Relaxed crystal structures

Mg4Mo2O9 (P-3c1), relaxed in HSE06:
{"group": "P-3c1", "cell": {"a": 5.16, "c": 13.532}, "sites": [["Mo", "4c", 0, 0, 0.1558], ["Mg", "4d", "1/3", "2/3", 0.0226], ["Mg", "4d", "1/3", "2/3", 0.3148], ["O", "6f", 0.3104, 0, 0.25], ["O", "12g", 0.3349, 0.3033, 0.0877]]}

Mg4Mo2O9 (P-3c1), relaxed in HSEsol:
{"group": "P-3c1", "cell": {"a": 5.128, "c": 13.43}, "sites": [["Mo", "4c", 0, 0, 0.1557], ["Mg", "4d", "1/3", "2/3", 0.0223], ["Mg", "4d", "1/3", "2/3", 0.3149], ["O", "6f", 0.3107, 0, 0.25], ["O", "12g", 0.3357, 0.3034, 0.0873]]}

Mg4Mo2O9 (C2/c), relaxed in HSEsol:
{"group": "C2/c", "cell": {"a": 8.856, "b": 5.077, "c": 13.839, "beta": 90.73}, "sites": [["Mg", "8f", 0.1615, 0.0071, 0.4819], ["Mg", "8f", 0.166, 0.0021, 0.6898], ["Mo", "8f", 0.0004, 0.495, 0.6445], ["O", "4e", 0, 0.7911, 0.25], ["O", "8f", 0.0237, 0.17, 0.0825], ["O", "8f", 0.1421, 0.3556, 0.2491], ["O", "8f", 0.1647, 0.3199, 0.5864], ["O", "8f", 0.1657, 0.3633, 0.9136]]}

Ag2Zn2Mo3O12 (P1), relaxed in HSE06:
{"group": "P1", "cell": {"a": 7.02, "b": 8.834, "c": 10.357, "alpha": 106.9, "beta": 105.31, "gamma": 103.71}, "sites": [["Ag", "1a", 0, 0, 0], ["Ag", "1a", 0.1652, 0.1897, 0.7187], ["Ag", "1a", 0.3645, 0.3424, 0.3367], ["Ag", "1a", 0.6621, 0.1677, 0.6579], ["Zn", "1a", 0.0506, 0.6293, 0.7678], ["Zn", "1a", 0.3112, 0.7099, 0.5635], ["Zn", "1a", 0.6477, 0.4674, 0.1442], ["Zn", "1a", 0.7193, 0.8727, 0.1909], ["Mo", "1a", 0.0939, 0.4177, 0.0261], ["Mo", "1a", 0.2758, 0.9222, 0.3056], ["Mo", "1a", 0.4653, 0.0025, 0.9058], ["Mo", "1a", 0.5579, 0.5752, 0.8336], ["Mo", "1a", 0.8005, 0.7616, 0.499], ["Mo", "1a", 0.8969, 0.335, 0.4273], ["O", "1a", 0.0036, 0.694, 0.5843], ["O", "1a", 0.0266, 0.9015, 0.1883], ["O", "1a", 0.1255, 0.5357, 0.9194], ["O", "1a", 0.148, 0.4479, 0.4397], ["O", "1a", 0.2128, 0.8909, 0.8926], ["O", "1a", 0.2443, 0.808, 0.4154], ["O", "1a", 0.3413, 0.4421, 0.1465], ["O", "1a", 0.3602, 0.6485, 0.7502], ["O", "1a", 0.4085, 0.1336, 0.42], ["O", "1a", 0.432, 0.8592, 0.2092], ["O", "1a", 0.4691, 0.9623, 0.7289], ["O", "1a", 0.4723, 0.3576, 0.7466], ["O", "1a", 0.5103, 0.2156, 0.9883], ["O", "1a", 0.5677, 0.6682, 0.5187], ["O", "1a", 0.606, 0.6172, 0.0191], ["O", "1a", 0.6562, 0.9445, 0.0121], ["O", "1a", 0.7089, 0.3968, 0.3224], ["O", "1a", 0.7602, 0.7226, 0.3146], ["O", "1a", 0.7897, 0.6603, 0.8096], ["O", "1a", 0.8481, 0.1224, 0.3421], ["O", "1a", 0.8708, 0.9768, 0.5874], ["O", "1a", 0.8976, 0.3758, 0.6059], ["O", "1a", 0.9273, 0.4687, 0.1175], ["O", "1a", 0.9776, 0.2062, 0.9052]]}

LiAlMo2O8 (P-1), relaxed in HSE06:
{"group": "P-1", "cell": {"a": 6.627, "b": 6.992, "c": 7.303, "alpha": 91.23, "beta": 111.07, "gamma": 104.64}, "sites": [["Li", "2i", 0.2327, 0.0534, 0.2537], ["Al", "2i", 0.4131, 0.6002, 0.8237], ["Mo", "2i", 0.1759, 0.5302, 0.2909], ["Mo", "2i", 0.3333, 0.0779, 0.7908], ["O", "2i", 0.0899, 0.9883, 0.8274], ["O", "2i", 0.1197, 0.557, 0.8298], ["O", "2i", 0.2609, 0.5399, 0.5489], ["O", "2i", 0.2579, 0.0796, 0.5437], ["O", "2i", 0.2684, 0.7687, 0.2411], ["O", "2i", 0.3089, 0.3688, 0.2177], ["O", "2i", 0.4287, 0.3463, 0.8929], ["O", "2i", 0.4793, 0.8793, 0.8471]]}

LiAlMo2O8 (P-1), relaxed in HSEsol:
{"group": "P-1", "cell": {"a": 6.572, "b": 7.011, "c": 7.079, "alpha": 90.78, "beta": 110.58, "gamma": 105.55}, "sites": [["Li", "2i", 0.2317, 0.0543, 0.2447], ["Al", "2i", 0.4078, 0.5994, 0.8248], ["Mo", "2i", 0.1797, 0.5354, 0.2827], ["Mo", "2i", 0.3355, 0.0778, 0.7931], ["O", "2i", 0.0913, 0.9861, 0.8352], ["O", "2i", 0.1177, 0.5504, 0.8451], ["O", "2i", 0.2504, 0.5462, 0.5454], ["O", "2i", 0.2556, 0.0732, 0.5384], ["O", "2i", 0.2845, 0.775, 0.2348], ["O", "2i", 0.3151, 0.37, 0.2233], ["O", "2i", 0.4205, 0.3471, 0.8885], ["O", "2i", 0.4754, 0.8752, 0.8522]]}
